Relaxed crystal structures

LaFeCoP2 (I-4m2), relaxed in r2SCAN:
{"group": "I-4m2", "cell": {"a": 3.723, "c": 11.409}, "sites": [["La", "2a", 0, 0, 0], ["Fe", "2c", 0, 0.5, 0.25], ["Co", "2d", 0, 0.5, 0.75], ["P", "4e", 0, 0, 0.3503]]}

MoTcP (P-62m), relaxed in r2SCAN:
{"group": "P-62m", "cell": {"a": 6.108, "c": 3.851}, "sites": [["Mo", "3g", 0.5827, 0, 0.5], ["Tc", "3f", 0.2551, 0, 0], ["P", "2c", "1/3", "2/3", 0], ["P", "1b", 0, 0, 0.5]]}

MoTcP (Pnma), relaxed in r2SCAN:
{"group": "Pnma", "cell": {"a": 5.877, "b": 4.041, "c": 6.976}, "sites": [["Mo", "4c", 0.0027, 0.25, 0.6811], ["Tc", "4c", 0.1395, 0.25, 0.0706], ["P", "4c", 0.2481, 0.25, 0.3939]]}
